Relaxed structures: amorphous SiO2/HfO2 with an oxide layer of 75% Yb and 25% Dy

Each slab has the added oxide between SiO2 below and HfO2 above. Learned potentials melted, quenched and relaxed it. DFT then relaxed only its middle, for up to 12 steps.

A slab (Dy2Hf24O108Si24Yb6), relaxed in r2SCAN:
164
Lattice="10.5 0 0 0 10.5 0 0 0 29" pbc="T T F"
O 0.076 7.246 5.095
O 2.615 6.814 5.27
O 7.717 6.801 5.624
O 3.907 4.44 5.675
O 1.752 9.341 5.736
O 5.443 2.107 5.761
O 6.523 4.466 5.812
Si 1.427 7.761 5.846
O 3.986 0.092 5.921
O 5.176 6.732 5.913
Si 9.23 7.217 6.024
Si 3.738 6.014 6.103
O 6.92 10.473 6.107
Si 5.208 3.607 6.238
O 9.103 8.836 6.209
Si 5.449 0.635 6.441
Si 6.545 5.991 6.38
Si 2.524 10.424 6.668
O 1.488 1.186 6.894
Si 8.323 10.082 6.877
O 9.348 0.839 7.079
O 10.342 3.313 7.108
O 9.539 5.99 7.068
O 1.266 7.563 7.463
Si 0.108 1.765 7.589
O 3.376 6.123 7.688
O 5.057 3.62 7.855
Si 10.142 4.735 7.888
O 6.45 5.825 8.03
O 5.37 0.556 8.06
O 2.964 9.984 8.187
O 7.96 9.428 8.304
O 1.083 5.178 8.499
Si 2.001 6.512 8.459
Si 5.653 4.68 8.918
Si 4.172 0.146 9.066
O 0.459 1.837 9.133
O 9.274 4.414 9.252
O 2.201 7.365 9.781
O 6.607 3.818 9.92
Si 8.427 9.448 9.88
O 3.372 1.19 10.01
O 4.506 5.215 9.995
O 4.913 9.684 10.165
O 9.794 10.307 10.165
Si 10.421 1.239 10.52
O 8.479 8.002 10.543
O 7.345 10.416 10.638
Si 9.527 4.044 10.812
O 9.479 2.437 11.084
Si 2.582 7.911 11.25
Si 6.04 9.802 11.332
Si 2.677 0.667 11.409
O 0.287 4.859 11.397
O 2.578 9.523 11.421
Si 6.7 4.023 11.519
O 4.054 7.295 11.545
O 1.142 1.139 11.559
Si 4.458 5.735 11.57
O 8.248 4.499 11.766
O 6.08 5.511 11.927
Yb 7.802 6.958 12.223
O 1.582 7.118 12.218
O 6.274 8.453 12.152
O 5.972 2.852 12.326
O 3.526 1.513 12.494
O 5.718 0.257 12.64
Si 0.605 5.904 12.637
O 3.682 4.952 12.729
Si 5.042 1.694 13.054
O 9.719 6.601 13.082
O 1.235 5.081 13.868
Yb 5.527 8.82 14.235
O 3.493 9.288 14.215
O 7.527 7.62 14.33
O 0.662 8.917 14.264
O 5.031 6.779 14.385
O 5.01 1.828 14.631
Hf 3.452 5.534 14.707
Si 2.157 8.7 14.897
O 1.669 1.704 14.987
Yb 9.549 7.446 15.099
Yb 0.683 3.47 15.173
O 2.387 7.124 15.27
Dy 10.491 0.344 15.482
O 9.408 2.389 15.494
O 8.439 5.639 15.765
Hf 6.533 6.391 15.815
O 5.19 4.824 15.931
Yb 3.458 1.939 15.989
O 2.559 4.142 15.95
O 9.19 9.232 16.166
O 1.905 9.619 16.256
O 5.844 8.349 16.491
Dy 8.726 3.793 17.082
O 0.467 3.177 17.514
O 6.814 2.872 17.609
O 3.802 0.475 17.734
O 0.417 5.751 17.689
O 0.249 0.544 17.81
O 6.835 5.661 17.768
O 3.694 3.027 17.851
O 3.722 5.619 17.974
O 7.065 0.083 18.064
Hf 5.368 4.218 18.062
Hf 1.972 4.428 18.09
Hf 5.347 9.512 18.135
Yb 9.042 9.629 18.215
Hf 1.928 9.766 18.22
O 3.439 8.515 18.558
O 8.678 7.695 18.799
O 0.569 8.542 18.888
O 8.881 2.809 19.152
Hf 7.16 1.687 19.347
Hf 0.159 1.92 19.334
Hf 10.496 6.7 19.342
O 5.729 7.981 19.358
Hf 3.73 1.758 19.491
Hf 7.227 6.6 19.486
Hf 3.858 6.833 19.485
O 1.914 3.016 19.62
O 5.437 2.848 19.683
O 1.94 5.84 19.839
O 5.287 0.298 19.901
O 2.001 0.447 19.877
O 8.976 0.445 19.946
O 5.417 5.482 19.916
O 8.918 5.513 19.966
O 0.185 6.799 21.546
O 3.668 6.8 21.547
O 7.178 6.793 21.544
O 7.179 1.547 21.562
O 0.182 1.552 21.565
O 3.672 1.551 21.564
O 7.18 4.265 21.748
O 0.183 9.524 21.747
O 3.678 9.524 21.748
O 7.18 9.52 21.741
O 0.18 4.269 21.757
O 3.68 4.27 21.758
Hf 1.93 0.143 22.045
Hf 5.431 0.137 22.04
Hf 8.932 0.137 22.041
Hf 1.93 5.387 22.036
Hf 5.431 5.381 22.031
Hf 8.93 5.38 22.031
Hf 7.18 2.798 23.148
Hf 0.182 8.047 23.132
Hf 3.678 8.048 23.133
Hf 7.18 8.046 23.127
Hf 0.18 2.8 23.152
Hf 3.68 2.8 23.151
O 1.929 1.504 23.527
O 5.43 1.502 23.517
O 8.93 1.5 23.52
O 8.931 6.75 23.499
O 1.929 6.754 23.511
O 5.428 6.753 23.498
O 1.93 3.949 23.57
O 5.433 3.946 23.57
O 8.927 3.945 23.569
O 1.93 9.197 23.564
O 5.432 9.193 23.559
O 8.929 9.19 23.557

A slab (Dy2Hf24O108Si24Yb6), relaxed in r2SCAN:
164
Lattice="10.5 0 0 0 10.5 0 0 0 29" pbc="T T F"
O 3.533 9.895 5.324
O 1.272 0.677 5.413
O 3.287 2.171 5.38
O 3.229 7.18 5.674
O 9.991 2.781 5.767
Si 2.821 0.724 5.927
O 2.45 4.68 5.891
O 9.232 0.253 6.117
O 5.011 3.895 6.068
Si 0.002 1.269 6.174
O 7.404 2.807 6.224
Si 3.462 3.5 6.287
Si 3.416 8.642 6.355
Si 2.376 6.126 6.585
Si 8.826 3.444 6.695
O 0.836 6.633 6.747
O 8.62 5.064 6.794
Si 6.089 3.212 7.071
O 1.993 8.897 7.151
O 7.237 9.408 7.242
O 4.726 8.61 7.288
Si 8.752 9.887 7.416
O 3.221 0.674 7.534
O 6.768 6.92 7.488
O 9.786 8.64 7.588
O 0.48 1.343 7.734
Si 0.744 7.982 7.677
O 5.498 1.942 7.894
O 3.233 3.182 7.886
Si 7.53 5.58 7.91
Si 6.188 8.374 7.906
O 6.457 4.384 8.123
O 3.021 6.167 8.1
O 9.069 2.975 8.237
Si 3.953 1.817 8.435
O 8.807 0.345 8.735
Si 9.789 1.639 8.794
O 1.17 7.606 9.22
O 8.194 5.939 9.367
O 6.177 8.549 9.51
Si 2.542 6.765 9.562
O 3.703 1.565 9.967
O 3.781 7.677 10.098
O 10.246 1.65 10.333
Si 5.318 7.745 10.617
O 5.87 6.155 10.716
O 2.196 5.722 10.766
Si 7.535 5.847 10.849
O 7.608 4.266 11.26
Si 4.429 1.741 11.373
O 5.538 0.587 11.521
O 5.196 3.156 11.497
Yb 10.034 0.323 11.876
O 8.04 6.8 12.023
O 5.588 8.204 12.126
O 1.51 9.875 12.134
O 7.994 10.198 12.093
Si 6.621 3.473 12.229
Si 2.104 5.874 12.41
O 3.279 1.572 12.486
Si 6.731 0.558 12.62
O 7.288 2.097 12.762
O 3.061 7.179 12.845
O 0.715 6.365 13.041
Si 2.237 0.499 13.065
O 2.941 4.675 13.14
Dy 4.978 6.235 13.142
O 0.852 1.406 13.38
Dy 7.583 8.383 13.425
O 6.251 4.377 13.526
Yb 1.433 8.257 13.747
O 9.837 9.133 13.711
O 6.224 10.41 14.004
O 2.821 10.251 14.353
O 6.043 7.428 14.665
O 10.012 3.161 14.754
Si 0.389 1.846 14.923
Yb 2.975 3.985 15.143
O 4.628 2.559 15.24
Si 9.812 9.486 15.333
O 10.012 0.598 15.443
Yb 4.693 0.299 15.506
Hf 6.323 3.663 15.483
O 4.43 5.72 15.479
O 1.757 2.168 15.751
O 0.661 8.679 15.838
O 8.355 8.989 15.848
O 7.375 2.155 15.924
Si 5.022 7.223 15.917
O 7.689 5.174 15.969
O 1.444 5.388 16.04
O 4.103 8.569 16.042
Yb 9.859 4.628 16.088
O 5.872 7.098 17.34
O 6.108 0.136 17.388
Yb 2.182 9.061 17.448
O 3.493 0.426 17.492
O 3.309 3.716 17.603
O 6.036 3.769 17.561
O 0.916 0.311 17.724
O 0.702 3.586 17.713
O 8.633 3.741 17.787
O 8.477 7.165 17.809
Hf 7.463 9.04 17.814
O 8.612 0.225 17.881
Hf 7.361 1.885 17.902
Hf 2.07 5.324 17.943
O 3.04 7.069 17.881
Hf 1.984 1.95 17.979
Hf 7.29 5.456 17.989
O 0.533 8.721 18.988
Hf 4.716 0.153 19.118
O 0.456 5.638 19.071
Hf 10.089 0.134 19.232
Hf 4.669 3.692 19.182
Hf 4.57 7.246 19.2
O 5.865 8.876 19.181
O 5.821 1.914 19.272
Hf 9.924 3.617 19.309
Hf 9.781 7.243 19.323
O 5.748 5.515 19.35
O 0.609 1.93 19.565
O 3.31 1.976 19.623
O 3.37 9.046 19.596
O 8.568 2.012 19.679
O 3.272 5.311 19.705
O 8.502 5.409 19.726
O 8.542 8.969 19.678
O 4.458 0.203 21.32
O 9.71 0.193 21.334
O 4.459 3.7 21.32
O 9.711 3.695 21.337
O 4.46 7.202 21.317
O 9.711 7.197 21.337
O 1.931 0.197 21.515
O 7.183 0.206 21.527
O 1.933 3.7 21.518
O 7.185 3.703 21.525
O 1.931 7.2 21.514
O 7.187 7.205 21.526
Hf 3.05 1.95 21.801
Hf 8.302 1.953 21.821
Hf 3.05 5.452 21.801
Hf 8.302 5.453 21.821
Hf 3.049 8.95 21.799
Hf 8.301 8.956 21.82
Hf 0.469 0.196 22.914
Hf 5.71 0.205 22.909
Hf 0.471 3.697 22.916
Hf 5.712 3.704 22.908
Hf 0.469 7.198 22.916
Hf 5.712 7.205 22.905
O 1.621 1.946 23.333
O 9.679 1.947 23.29
O 4.42 1.956 23.277
O 6.862 1.956 23.343
O 9.674 5.445 23.294
O 1.617 5.451 23.333
O 4.419 5.457 23.275
O 6.859 5.455 23.338
O 1.618 8.945 23.333
O 4.419 8.954 23.273
O 6.859 8.956 23.339
O 9.674 8.953 23.293

A slab (Dy2Hf24O108Si24Yb6), relaxed in r2SCAN:
164
Lattice="10.5 0 0 0 10.5 0 0 0 29" pbc="T T F"
O 6.418 1.572 5.311
O 6.151 4.342 5.337
O 4.098 6.416 5.313
O 1.29 6.825 5.357
O 8.534 3.008 5.484
O 9.166 7.465 5.457
O 7.341 9.453 5.618
O 0.769 2.7 5.883
Si 6.956 3.012 5.881
O 10.021 4.987 5.946
Si 5.498 5.743 5.945
O 6.619 6.899 5.889
O 4.811 10.078 5.877
Si 6.309 0.128 6.071
Si 10.364 6.546 6.087
Si 2.75 7.057 6.052
Si 7.791 7.989 6.171
O 2.642 0.963 6.341
Si 9.867 3.431 6.292
O 2.774 8.665 6.282
Si 3.431 10.082 6.705
Si 2.055 2.389 6.84
O 3.116 3.634 6.86
O 2.64 6.227 7.445
O 6.863 2.955 7.514
O 5.06 5.32 7.451
O 6.517 0.387 7.656
O 10.346 6.828 7.698
Si 3.524 4.917 7.804
O 8.091 8.083 7.779
O 9.66 3.035 7.867
O 3.594 10.123 8.312
O 1.585 2.335 8.398
Si 6.589 1.735 8.541
Si 9.029 7.041 8.618
O 10.233 0.306 8.693
Si 0.03 1.95 8.774
O 8.13 5.674 8.792
O 3.388 4.804 9.4
O 5.253 1.837 9.453
O 5.791 9.027 9.539
O 7.829 1.779 9.623
Si 4.269 9.421 9.611
O 9.415 8.162 9.774
Si 10.067 9.675 9.885
O 3.326 8.202 10.048
O 0.972 4.395 10.085
O 10.259 2.224 10.352
Si 7.594 5.277 10.403
Si 2.293 5.222 10.509
O 1.005 9.37 10.517
O 1.53 6.662 10.693
O 6.301 4.411 10.825
O 8.897 4.439 10.912
O 8.924 10.297 10.915
O 4.093 10.48 10.92
Si 5.08 1.301 10.977
Si 10.313 3.743 10.977
Si 2.015 8.171 10.997
Si 8.117 1.242 11.142
O 7.468 6.701 11.139
Dy 7.135 8.74 11.152
O 6.569 0.739 11.525
O 4.407 2.252 12.03
O 2.978 4.96 11.961
O 8.748 1.896 12.471
O 0.35 3.684 12.487
Yb 5.048 4.168 12.533
O 2.338 8.401 12.545
O 5.461 8.683 12.597
O 10.19 6.653 12.98
Yb 3.724 9.736 13.248
O 8.039 8.56 13.402
Dy 1.369 5.447 13.51
O 1.667 1.473 13.583
Hf 10.268 2.157 13.796
Si 8.932 7.195 13.764
O 4.925 5.768 14.126
O 7.687 6.12 14.05
Hf 5.942 7.492 14.099
O 5.828 3.06 14.42
O 3.058 3.646 14.555
O 4.027 1.115 14.713
Si 2.66 2.071 14.71
O 4.266 8.431 14.841
O 0.119 3.782 14.995
O 9.787 0.711 15.088
Si 5.486 1.782 15.296
O 2.424 6.264 15.285
O 9.37 7.576 15.317
Yb 8.352 9.589 15.455
O 6.466 0.513 15.685
Hf 4.071 5.003 15.786
O 1.751 9.532 15.761
O 6.775 7.905 15.89
O 1.852 1.966 16.134
Yb 8.113 6.017 16.183
Hf 2.877 7.991 16.25
O 6.116 4.868 16.689
Hf 0.722 0.312 16.844
O 5.051 2.24 16.871
Hf 0.763 3.774 16.867
O 4.268 6.55 17.081
O 9.907 5.245 17.273
O 9.594 9.62 17.256
O 2.573 4.491 17.376
O 4.384 9.338 17.439
O 10.218 2.208 17.575
Hf 5.718 0.396 17.861
Yb 5.907 7.678 17.887
Hf 6.063 3.603 18.196
O 7.876 6.906 18.2
O 2.3 7.75 18.267
O 7.047 9.506 18.384
O 1.776 0.007 18.482
O 7.119 1.797 18.46
O 7.809 4.189 18.916
Yb 3.285 5.89 19.003
Hf 8.965 2.37 19.142
Hf 9.202 5.718 19.138
Hf 8.911 9.186 19.055
Hf 3.2 9.364 19.156
O 4.682 0.388 19.52
O 4.802 4.301 19.466
O 9.606 0.487 19.615
O 10.214 3.986 19.637
O 4.621 7.578 19.615
O 9.986 7.55 19.621
O 3.465 2.288 21.233
O 8.715 2.288 21.236
O 3.465 5.79 21.233
O 8.715 5.788 21.235
O 3.466 9.288 21.232
O 8.715 9.286 21.235
O 0.742 2.285 21.435
O 5.994 2.287 21.431
O 0.743 5.784 21.433
O 5.994 5.786 21.43
O 0.743 9.285 21.432
O 5.993 9.287 21.429
Hf 4.882 0.538 21.717
Hf 10.132 0.533 21.72
Hf 4.882 4.037 21.716
Hf 10.13 4.034 21.721
Hf 4.881 7.537 21.715
Hf 10.13 7.534 21.72
Hf 2.218 2.284 22.82
Hf 7.467 2.285 22.82
Hf 2.218 5.784 22.82
Hf 7.468 5.786 22.82
Hf 2.219 9.283 22.819
Hf 7.466 9.286 22.819
O 1.073 0.533 23.245
O 3.515 0.536 23.189
O 6.322 0.537 23.242
O 8.764 0.535 23.193
O 1.073 4.035 23.248
O 3.513 4.036 23.188
O 6.322 4.038 23.244
O 8.763 4.037 23.194
O 1.074 7.534 23.245
O 3.515 7.537 23.191
O 6.323 7.537 23.242
O 8.764 7.537 23.195

A slab (Dy2Hf24O108Si24Yb6), relaxed in r2SCAN:
164
Lattice="10.5 0 0 0 10.5 0 0 0 29" pbc="T T F"
O 2.559 4.74 5.341
O 5.259 4.156 5.411
O 4.433 6.752 5.355
O 10.474 4.151 5.678
Si 4.066 5.213 5.789
O 2.59 8.597 5.788
O 5.955 1.586 5.896
O 5.133 9.379 5.851
O 7.864 3.404 6.089
O 10.284 9.016 6.066
Si 4.122 8.143 6.194
Si 6.244 3.152 6.275
Si 1.242 4.993 6.293
O 0.971 6.608 6.324
O 7.634 10.082 6.352
Si 6.064 0.06 6.509
Si 1.165 8.214 6.495
Si 9.262 3.897 6.753
Si 8.955 9.348 6.992
O 3.843 5.244 7.388
O 9.126 5.378 7.395
O 8.441 7.936 7.565
O 5.896 3.523 7.821
O 1.379 4.453 7.845
O 4.256 7.725 7.792
O 5.434 0.229 8.009
O 9.848 2.943 7.968
O 1.408 8.662 8.029
O 6.817 6.023 8.169
Si 8.358 6.497 8.245
O 9.446 10.3 8.206
Si 3.867 6.323 8.582
Si 0.545 3.571 8.942
Si 6.134 4.733 8.883
O 2.479 6.588 9.334
Si 1.897 8.126 9.496
Si 5.954 0.244 9.58
O 7.512 0.805 9.611
O 4.87 5.506 9.612
Si 8.965 0.091 9.692
O 1.501 2.622 9.805
O 8.857 6.657 9.798
O 7.25 4.166 9.896
O 10.039 4.222 10.104
O 3.01 8.944 10.264
O 10.324 0.73 10.371
O 4.985 1.319 10.394
O 0.581 7.968 10.429
O 8.716 9.175 10.405
O 5.86 9.37 10.38
Si 9.524 7.835 10.705
Si 8.567 4.045 10.829
Si 1.067 1.576 10.978
O 2.496 0.981 11.401
O 8.454 2.518 11.42
Si 4.043 1.383 11.69
Dy 4.435 8.647 11.782
O 8.373 4.992 12.101
O 4.104 2.924 12.284
O 9.357 7.71 12.348
O 0.382 2.126 12.397
Si 9.236 1.812 12.614
O 8.968 0.215 12.721
O 4.499 0.342 12.905
O 5.608 6.971 13.015
O 2.81 8.134 13.179
Yb 7.88 6.467 13.337
O 1.108 10.268 13.693
Hf 9.757 9.248 13.754
Si 4.162 3.229 13.863
O 8.988 2.457 14.065
O 4.08 4.852 14.192
Si 2.096 9.052 14.231
Si 5.112 6.205 14.342
O 5.533 2.593 14.535
O 3.032 2.356 14.655
O 8.23 8.202 14.825
O 6.516 5.577 14.907
Hf 4.589 0.689 15.047
Dy 0.694 1.911 14.984
O 9.023 5.263 15.049
O 0.886 8.289 15.11
Yb 7.486 3.395 15.3
O 3.204 9.724 15.267
O 9.536 10.449 15.36
O 4.289 6.973 15.526
O 5.921 9.788 15.486
O 1.11 4.389 15.667
Si 10.08 4.614 16.126
Yb 2.97 5.366 16.198
Hf 7.829 9.952 16.315
O 9.529 3.092 16.455
Yb 7.946 6.628 16.553
O 7.194 1.472 16.689
O 1.336 0.97 16.792
Yb 0.478 9.47 16.895
Yb 4.446 8.714 16.975
O 4.353 0.889 17.106
O 7.369 4.505 17.196
O 9.877 5.677 17.381
O 8.743 8.512 17.39
O 4.229 4.465 17.64
O 9.329 0.382 17.768
O 6.124 6.885 17.803
O 2.487 9.365 17.888
O 2.528 6.501 17.97
O 6.264 9.571 18.108
Hf 8.482 2.161 18.194
Hf 5.708 0.972 18.612
Hf 2.323 1.084 18.554
Hf 5.999 4.748 18.624
O 2.217 3.052 18.707
O 6.477 2.816 18.893
O 0.361 8.473 18.977
O 9.66 3.404 19.094
Hf 2.749 4.801 19.267
Hf 2.274 8.014 19.34
O 4.245 8.366 19.347
Hf 9.579 5.247 19.355
Hf 9.278 9.64 19.397
Hf 6.18 7.918 19.524
O 0.825 0.561 19.731
O 7.824 0.787 19.707
O 4.121 0.884 19.731
O 7.652 5.78 19.711
O 0.977 5.851 19.83
O 4.469 5.699 19.859
O 7.957 8.396 20.038
O 2.559 4.561 21.419
O 6.06 4.562 21.42
O 9.561 4.561 21.418
O 2.56 9.81 21.421
O 6.059 9.811 21.421
O 9.562 9.811 21.421
O 2.56 1.836 21.613
O 6.06 1.837 21.615
O 9.557 1.837 21.613
O 2.559 7.088 21.611
O 6.06 7.088 21.614
O 9.559 7.087 21.613
Hf 0.808 0.722 21.903
Hf 4.309 0.721 21.904
Hf 7.809 0.722 21.904
Hf 0.809 5.972 21.901
Hf 4.309 5.973 21.902
Hf 7.809 5.973 21.902
Hf 2.56 3.307 23.002
Hf 6.06 3.308 23.003
Hf 9.559 3.308 23.003
Hf 2.56 8.557 23.003
Hf 6.06 8.558 23.004
Hf 9.561 8.557 23.004
O 0.809 2.16 23.426
O 4.31 2.161 23.429
O 7.809 2.16 23.431
O 0.808 4.602 23.376
O 4.308 4.602 23.376
O 7.811 4.601 23.376
O 0.81 7.409 23.427
O 4.309 7.41 23.428
O 7.81 7.409 23.43
O 0.81 9.852 23.378
O 4.309 9.851 23.379
O 7.809 9.85 23.378

A slab (Dy2Hf24O108Si24Yb6), relaxed in r2SCAN:
164
Lattice="10.5 0 0 0 10.5 0 0 0 29" pbc="T T F"
O 8.712 0.802 5.239
O 3.571 0.845 5.406
O 0.924 1.578 5.354
O 3.072 6.178 5.395
O 9.361 3.34 5.481
O 2.744 3.464 5.495
O 6.132 10.405 5.637
O 8.337 8.736 5.681
Si 9.87 1.815 5.819
O 0.664 5.128 5.802
Si 2.43 1.911 5.923
O 8.807 6.131 5.891
O 4.128 8.732 5.865
Si 2.249 4.91 6.043
Si 7.721 10.218 5.983
Si 9.651 4.77 6.225
Si 4.583 10.281 6.164
Si 3.612 7.319 6.451
Si 8.448 7.494 6.721
O 4.711 6.505 7.329
O 9.931 1.533 7.422
O 7.008 7.413 7.415
O 2.352 7.602 7.461
O 2.51 1.845 7.55
O 7.852 10.403 7.595
O 2.392 4.998 7.668
O 4.439 0.126 7.767
O 9.295 4.494 7.797
O 9.434 7.773 7.999
O 7.606 2.42 8.091
O 6.715 4.896 8.179
Si 6.062 6.389 8.19
Si 8.604 1.15 8.276
Si 7.96 3.932 8.55
Si 2.115 6.365 8.5
Si 3.667 1.329 8.569
O 4.771 2.489 8.945
O 0.6 6.223 9.034
Si 10.046 7.356 9.432
O 8.9 0.565 9.732
O 5.812 6.771 9.741
O 2.986 6.518 9.839
O 2.949 0.927 9.95
O 8.288 3.801 10.13
O 8.752 6.878 10.297
Si 4.727 3.23 10.412
O 3.326 4.011 10.548
O 0.346 8.374 10.466
O 6.2 0.272 10.609
O 5.859 4.368 10.789
Si 7.809 0.224 10.873
Si 3.024 5.512 11.106
Si 5.768 5.976 11.159
O 7.968 9.222 11.405
Si 8.694 3.178 11.553
O 10.302 3.279 11.577
Si 8.206 7.627 11.633
O 8.089 1.601 11.746
O 4.794 2.16 11.666
O 1.609 5.335 11.829
Si 5.238 0.589 11.889
Yb 2.22 0.927 11.921
O 4.328 6.079 11.929
O 6.918 6.724 12.068
Si 0.429 8.552 12.114
O 3.966 10.23 12.325
O 0.487 10.175 12.393
Si 0.839 4.107 12.575
O 9.497 7.756 12.632
O 7.984 3.705 12.916
O 1.844 2.869 12.962
O 1.366 7.862 13.197
O 6.099 0.523 13.297
O 10.45 4.794 13.715
Hf 7.377 2.021 13.886
O 9.072 1.281 14.221
O 2.422 0.663 14.303
Yb 0.347 0.302 14.639
O 2.828 4.817 14.747
Yb 10.398 7.092 14.682
Dy 4.411 10.44 14.817
Yb 2.673 2.811 15.009
O 8.281 7.337 14.951
O 4.686 1.97 15.352
Yb 9.475 3.803 15.374
O 7.435 2.869 15.612
Si 6.924 7.444 15.74
O 5.962 8.793 15.671
O 0.575 2.325 15.772
O 5.941 6.134 15.797
O 0.433 9.049 15.839
Yb 3.726 6.09 15.934
O 10.475 5.55 16.095
Dy 5.946 2.317 17.203
O 2.191 6.784 17.298
O 4.321 10.447 17.304
O 4.326 4.523 17.402
O 7.271 7.489 17.426
O 6.951 0.37 17.547
O 9.683 0.429 17.585
O 9.602 3.799 17.625
O 6.955 4.143 17.749
O 4.652 7.442 17.73
Hf 0.342 2.152 17.83
O 10.114 7.472 17.926
Hf 5.885 9.204 17.852
Hf 0.472 9.323 17.851
O 1.727 0.717 17.994
O 1.729 3.639 18.019
Hf 0.597 5.589 17.961
Hf 5.972 5.794 18.006
Hf 3.356 0.26 19.047
O 2.102 9.009 19.039
Hf 8.309 0.458 19.141
Hf 3.329 4.088 19.132
Hf 3.186 7.335 19.116
Hf 8.33 3.943 19.209
Hf 8.567 7.494 19.203
O 4.16 2.174 19.331
O 7.312 2.195 19.33
O 7.308 9.132 19.355
O 2.078 5.687 19.521
O 7.357 5.868 19.474
O 9.885 2.167 19.638
O 9.832 5.601 19.61
O 4.653 5.669 19.64
O 4.629 9.225 19.605
O 9.82 9.299 19.621
O 3.416 0.446 21.27
O 8.669 0.44 21.269
O 3.417 3.934 21.262
O 8.672 3.952 21.261
O 3.423 7.423 21.267
O 8.675 7.451 21.26
O 5.946 3.943 21.449
O 0.695 0.442 21.475
O 5.941 0.444 21.465
O 0.694 3.945 21.463
O 0.702 7.446 21.46
O 5.948 7.439 21.45
Hf 4.826 5.689 21.745
Hf 10.082 5.697 21.747
Hf 4.833 9.188 21.749
Hf 4.825 2.194 21.751
Hf 10.082 2.195 21.753
Hf 10.082 9.192 21.758
Hf 7.413 0.444 22.849
Hf 2.166 3.941 22.85
Hf 7.41 3.947 22.841
Hf 7.416 7.442 22.841
Hf 2.167 0.441 22.859
Hf 2.165 7.437 22.852
O 3.456 2.194 23.227
O 8.702 2.201 23.215
O 3.455 5.68 23.221
O 8.702 5.701 23.212
O 3.458 9.184 23.215
O 8.705 9.193 23.225
O 1.015 2.195 23.284
O 6.263 2.2 23.274
O 1.012 5.695 23.279
O 6.261 5.693 23.271
O 1.017 9.187 23.289
O 6.266 9.19 23.273

A slab (Dy2Hf24O108Si24Yb6), relaxed in r2SCAN:
164
Lattice="10.5 0 0 0 10.5 0 0 0 29" pbc="T T F"
O 4.519 5.859 5.126
O 4.384 8.617 5.228
O 6.736 7.377 5.265
O 4.951 3.143 5.46
O 8.844 5.83 5.603
Si 5.155 7.275 5.649
O 5.227 0.574 5.662
O 8.979 3.137 5.802
O 2.621 10.382 5.915
O 0.638 4.596 6.059
Si 4.517 4.554 6.117
Si 4.161 9.939 6.134
Si 8.043 7.101 6.2
O 8.569 0.456 6.308
Si 9.541 4.578 6.319
O 9.036 8.365 6.262
O 1.422 2.11 6.37
Si 5.426 1.963 6.477
Si 8.461 1.982 6.824
O 3.075 4.313 6.81
Si 1.624 3.633 6.924
Si 1.598 0.597 6.95
O 6.899 2.22 7.043
Si 9.264 9.726 7.098
O 0.322 10.137 7.143
O 5.689 4.797 7.224
O 5.017 7.252 7.275
O 7.51 6.721 7.697
O 4.508 1.939 7.831
O 4.37 9.854 7.774
O 9.303 4.631 7.952
Si 6.006 6.187 7.996
O 9.339 2.092 8.205
O 2.257 0.732 8.429
O 1.1 3.578 8.477
Si 3.866 0.668 8.615
O 8.564 9.489 8.566
Si 10.008 3.449 8.837
O 5.828 5.991 9.549
O 4.14 0.652 10.21
Si 8.528 9.892 10.162
O 10.006 0.057 10.439
O 9.968 3.431 10.434
O 7.329 0.313 10.742
Si 5.722 5.315 10.982
O 8.676 8.438 10.996
O 3.448 8.652 10.999
O 5.444 3.747 11.102
Si 3.401 10.228 11.445
O 4.287 5.989 11.589
O 1.851 0.089 11.655
Yb 5.775 1.542 11.757
Si 0.258 0.221 11.852
Si 0.253 3.218 11.869
O 1.828 3.511 11.946
O 6.942 5.946 11.887
Si 4.017 7.58 12.082
O 5.537 8.135 12.332
O 10.446 1.699 12.416
Si 9.265 8.209 12.487
O 4.382 0.195 12.598
Yb 3.62 4.144 12.777
O 9.923 4.2 12.836
O 10.054 6.844 12.878
O 10.164 9.533 12.86
Si 6.654 7.155 12.954
O 3.04 7.43 13.316
O 5.069 2.73 13.464
O 7.927 8.052 13.461
Si 10.001 5.471 13.809
O 5.867 6.412 14.144
O 0.858 5.445 14.695
O 3.396 4.592 14.847
O 8.753 5.292 14.823
Yb 2.245 7.041 15.172
Dy 5.064 3.169 15.568
O 6.727 10.247 15.582
Si 5.777 6.46 15.746
O 2.577 9.221 15.818
Yb 1.731 3.942 16.12
O 4.252 6.995 16.147
Yb 8.451 9.367 16.12
O 6.344 5.025 16.236
Dy 4.94 9.429 16.204
O 3.214 2.293 16.342
O 7.102 2.565 16.349
O 10.184 3.016 16.266
O 6.74 7.649 16.325
O 0.275 8.04 16.251
O 10.448 10.496 16.31
Hf 8.375 4.107 16.389
Si 1.241 9.476 16.711
O 1.844 5.979 17.334
Hf 10.302 1.523 17.72
O 1.719 0.373 17.824
O 8.477 0.464 17.842
O 8.8 5.645 17.791
O 5.054 0.528 17.884
O 5.067 3.075 18.13
O 8.75 8.342 18.088
O 1.54 2.985 18.178
Hf 10.454 7.055 18.156
O 4.96 8.439 18.197
O 1.605 8.493 18.164
Hf 3.366 1.731 18.264
Hf 6.822 1.748 18.273
O 8.63 3.015 18.286
O 5.13 5.853 18.386
Hf 3.467 6.885 18.386
Yb 6.98 6.89 18.425
O 10.361 0.203 19.549
O 0.095 5.437 19.471
O 6.851 0.143 19.669
Hf 5.16 4.316 19.712
Hf 8.828 4.351 19.743
O 3.201 5.318 19.674
Hf 5.109 9.634 19.747
Hf 8.611 9.649 19.652
O 3.351 0.145 19.765
Hf 1.601 4.122 19.82
O 7.03 5.204 19.812
Hf 1.599 9.688 19.816
O 10.396 8.121 20.02
O 6.733 2.75 20.071
O 3.353 2.826 20.083
O 3.304 8.081 20.086
O 6.905 8.202 20.098
O 10.365 2.978 20.191
O 1.62 1.061 21.692
O 5.112 1.059 21.693
O 8.607 1.059 21.694
O 1.617 6.317 21.667
O 5.11 6.312 21.671
O 8.608 6.314 21.668
O 1.617 3.587 21.877
O 5.112 3.585 21.887
O 8.613 3.584 21.883
O 1.619 8.844 21.865
O 5.121 8.842 21.868
O 8.617 8.842 21.866
Hf 3.368 7.725 22.147
Hf 6.867 7.724 22.15
Hf 10.367 7.727 22.146
Hf 3.364 2.47 22.179
Hf 6.862 2.471 22.18
Hf 10.365 2.473 22.175
Hf 1.616 5.066 23.256
Hf 5.112 5.066 23.263
Hf 8.614 5.065 23.258
Hf 1.62 10.303 23.27
Hf 5.119 10.303 23.272
Hf 8.617 10.303 23.271
O 10.366 1.099 23.645
O 3.362 6.357 23.625
O 6.861 6.358 23.626
O 10.364 6.357 23.617
O 3.366 1.097 23.654
O 6.861 1.099 23.655
O 3.361 3.915 23.7
O 6.864 3.918 23.698
O 10.366 3.918 23.692
O 3.37 9.153 23.684
O 6.871 9.154 23.689
O 10.369 9.155 23.684
